Relaxed structures from a DFT study of the reaction Hf(NMe2)4 → Hf(NMe2)3* + NMe2* (dissociative adsorption) on bare β-Si3N4(0001)

They can include metastable forms and reference structures, such as a clean host or a free molecule. Learned potentials proposed many of the starting structures, and made any amorphous part.

A slab (C8H42HfN64Si45), relaxed in r2SCAN+rVV10 with the first 60 atoms held:
160
Lattice="13.1581 0 0 -6.5791 11.3953 0 0 0 25" pbc="T T F"
H 10.907 0.976 6
H 6.859 1.361 6
H 1.971 1.461 6
H 4.328 4.775 6
H 0.28 5.159 6
H 8.55 5.26 6
H -2.251 8.573 6
H 6.859 8.958 6
H 1.971 9.058 6
H 4.546 1.866 6.36
H -0.657 2.727 6.36
H 9.268 3.005 6.359
H -2.033 5.664 6.36
H 5.922 6.525 6.36
H 2.69 6.803 6.359
H 4.546 9.463 6.36
H -0.657 10.323 6.36
H -3.89 10.602 6.359
N 8.772 0 7.197
Si 10.487 0.212 7.197
Si 7.731 1.378 7.197
Si 1.52 2.207 7.197
N -0.203 2.392 7.197
N 4.609 2.426 7.197
N 8.752 2.779 7.197
N 2.193 3.798 7.197
Si 3.908 4.011 7.197
Si 1.152 5.177 7.197
Si 8.099 6.006 7.197
N -1.97 6.225 7.197
N 6.376 6.19 7.197
N 2.173 6.577 7.197
N -4.386 7.597 7.197
Si -2.672 7.809 7.197
Si 7.731 8.975 7.197
Si 1.52 9.804 7.197
N -0.203 9.989 7.197
N 4.609 10.023 7.197
N -4.406 10.375 7.197
N 4.386 0 8.649
N 10.985 1.02 8.649
N 1.97 1.372 8.649
N 6.782 1.406 8.649
Si 5.059 1.591 8.649
Si -1.152 2.42 8.649
Si 9.251 3.586 8.649
N -2.193 3.798 8.649
N 4.406 4.818 8.649
N 0.203 5.205 8.649
N 8.549 5.171 8.649
Si -1.52 5.39 8.649
Si 5.427 6.218 8.649
Si 2.672 7.384 8.649
N 4.386 7.597 8.649
N -2.173 8.617 8.649
N 1.97 8.969 8.649
N 6.782 9.003 8.649
Si 5.059 9.188 8.649
Si -1.152 10.017 8.649
Si -3.908 11.183 8.649
N 8.772 0.001 10.129
Si 10.501 0.184 10.064
Si 7.747 1.405 10.063
Si 1.493 2.21 10.064
N -0.23 2.35 10.114
N 4.659 2.424 10.115
N 8.75 2.807 10.11
N 2.192 3.799 10.104
Si 3.918 3.986 10.064
Si 1.165 5.199 10.065
Si 8.081 6.006 10.107
N -1.93 6.218 10.106
N 6.35 6.157 10.105
N 2.15 6.62 10.114
N -4.386 7.598 10.134
Si -2.659 7.795 10.111
Si 7.739 8.994 10.108
Si 1.489 9.806 10.064
N -0.226 9.975 10.109
N 4.631 10.01 10.109
N -4.42 10.415 10.106
N 10.908 1.025 11.539
N 6.816 1.335 11.538
N 2.046 1.455 11.528
N 4.298 4.841 11.528
N 0.234 5.102 11.53
N 2.019 9.031 11.536
N 4.39 0.016 11.605
Si 5.08 1.59 11.634
Si -1.162 2.402 11.634
Si 9.264 3.607 11.617
N -2.181 3.786 11.603
N 8.604 5.205 11.569
Si -1.513 5.389 11.618
Si 5.422 6.208 11.615
Si 2.663 7.4 11.633
N 4.371 7.589 11.603
N -2.223 8.646 11.571
N 6.78 8.945 11.563
Si 5.07 9.164 11.616
Si -1.175 10.018 11.616
Si -3.913 11.192 11.621
Si 7.961 1.451 12.767
Si 1.34 2.346 12.773
Si 3.873 3.782 12.77
Si 1.365 5.259 12.772
Si 1.347 9.959 12.77
Si 3.865 11.371 12.771
N 8.789 2.794 13.035
Si 7.968 5.989 12.962
N 6.344 6.087 12.981
N -1.885 6.24 12.985
Si -2.585 7.711 12.974
Si 7.766 9.112 12.966
N -0.23 10.015 13.03
N 4.602 9.976 13.037
N -4.483 10.461 12.987
N -0.241 2.347 13.052
N 4.671 2.419 13.053
N 2.155 6.628 13.051
N -4.39 7.613 13.172
N 8.776 -0.001 13.268
N 2.193 3.796 13.255
H -2.705 5.39 14.623
H 6.01 7.207 14.599
N 7.148 9.007 14.728
H -3.352 10.167 14.718
H -1.607 10.235 14.698
H 7.185 3.704 14.799
H 9.667 3.845 14.838
N 8.325 5.481 14.759
N -2.373 8.266 14.753
H 5.068 8.652 14.878
H 6.128 10.829 14.996
H -0.295 8.24 15.108
C -2.454 9.705 15.141
C 9.635 4.891 15.159
H 6.281 5.158 15.231
H -1.064 6.651 15.151
C 6.005 8.156 15.152
H -5.278 10.938 15.194
C 7.236 4.653 15.335
Hf 8.742 7.581 15.339
C -1.184 7.693 15.429
C 7.008 10.322 15.395
H 6.037 8.026 16.243
H -2.411 9.777 16.228
H 9.748 4.934 16.252
H 7.455 4.45 16.388
H -1.305 7.801 16.511
H 6.884 10.161 16.468
H 8.136 6.191 17.235
N -4.368 8.208 17.268
H -3.962 10.225 17.624
C 8.336 7.011 17.954
C -4.195 9.315 18.175
H 7.389 7.167 18.49
H 9.079 6.614 18.659
H -5.11 9.496 18.757
H -3.385 9.127 18.893
